Relaxed point defects in Ta3Fe8Al (P3m1)

Each is one defect in a periodic cell, named by the atoms that it adds and removes. Nearby atoms may have rearranged, and its site needn't be the most stable one. Unless it was free, the lattice is the bulk crystal's, which may come from another functional.

One Fe vacancy (Al8Fe63Ta24, net moment 124.8 μB), relaxed in r2SCAN:
95
Lattice="4.8275 8.3615 0 4.8275 -8.3615 0 0 0 -15.6901" pbc="T T T"
Fe 3.647 -6.259 -14.207
Fe 6.019 -6.262 -14.188
Fe 4.83 -4.21 -14.207
Fe 1.231 -2.073 -14.207
Fe 3.597 -2.073 -14.207
Fe 6.055 -2.078 -14.208
Fe 8.427 -2.078 -14.208
Fe 2.414 -0.018 -14.188
Fe 7.241 -0.024 -14.208
Fe 3.636 2.099 -14.188
Fe 6.008 2.103 -14.207
Fe 4.825 4.151 -14.207
Ta 2.414 -4.181 -12.704
Ta 0.013 0.008 -12.71
Ta 4.814 0.008 -12.71
Ta 2.414 4.165 -12.71
Fe 4.826 -2.788 -12.254
Fe 7.241 1.395 -12.254
Fe 4.829 5.573 -12.254
Fe 2.414 1.394 -12.134
Ta 4.841 -5.582 -11.696
Ta 2.414 -1.377 -11.696
Ta 7.241 -1.394 -11.746
Ta 4.814 2.779 -11.696
Fe 3.611 -3.489 -10.277
Fe 6.046 -3.505 -10.282
Fe 4.815 -1.373 -10.282
Fe 6.011 0.697 -10.282
Fe 8.472 0.697 -10.282
Fe 7.241 2.798 -10.277
Fe 3.609 4.857 -10.282
Fe 6.044 4.872 -10.277
Fe 4.84 6.988 -10.282
Fe 1.211 0.699 -10.089
Fe 3.616 0.699 -10.089
Fe 2.414 2.782 -10.089
Al 4.783 -5.549 -8.786
Al 2.414 -1.445 -8.786
Al 7.241 -1.394 -8.825
Al 4.872 2.813 -8.786
Fe 4.835 -2.783 -8.329
Fe 7.241 1.385 -8.329
Fe 4.82 5.579 -8.329
Ta 2.414 -4.181 -7.864
Ta 7.241 -4.112 -7.871
Ta 4.887 -0.035 -7.871
Ta 9.595 -0.035 -7.871
Fe 2.414 0.009 -6.547
Fe 1.215 2.086 -6.547
Fe 3.613 2.086 -6.547
Fe 3.659 -6.261 -6.379
Fe 4.838 -4.219 -6.379
Fe 1.235 -2.062 -6.379
Fe 3.593 -2.062 -6.379
Fe 6.057 -2.077 -6.366
Fe 8.426 -2.077 -6.366
Fe 7.241 -0.026 -6.366
Fe 5.996 2.1 -6.379
Fe 4.816 4.142 -6.379
Ta 2.414 -4.181 -4.883
Ta 0.016 0.009 -4.895
Ta 4.811 0.009 -4.895
Ta 2.414 4.162 -4.895
Fe 2.414 1.394 -4.518
Fe 4.825 -2.789 -4.427
Fe 7.241 1.396 -4.427
Fe 4.83 5.573 -4.427
Ta 4.834 -5.578 -3.907
Ta 2.414 -1.387 -3.907
Ta 7.241 -1.394 -3.902
Ta 4.821 2.784 -3.907
Fe 3.608 -3.491 -2.451
Fe 1.199 0.692 -2.469
Fe 3.628 0.692 -2.469
Fe 2.414 2.796 -2.469
Fe 7.241 2.802 -2.451
Fe 6.047 4.87 -2.451
Fe 6.047 -3.494 -2.449
Fe 4.825 -1.378 -2.449
Fe 6.019 0.691 -2.449
Fe 8.463 0.691 -2.449
Fe 3.608 4.867 -2.449
Fe 4.83 6.984 -2.449
Al 4.829 -5.575 -0.954
Al 2.414 -1.392 -0.954
Al 4.826 2.786 -0.954
Al 7.241 -1.394 -0.95
Fe 4.825 -2.788 -0.487
Fe 2.414 1.394 -0.491
Fe 7.241 1.396 -0.487
Fe 4.829 5.573 -0.487
Ta 2.414 -4.181 -0.026
Ta 0.003 0.002 -0.028
Ta 4.825 0.002 -0.028
Ta 2.414 4.177 -0.028
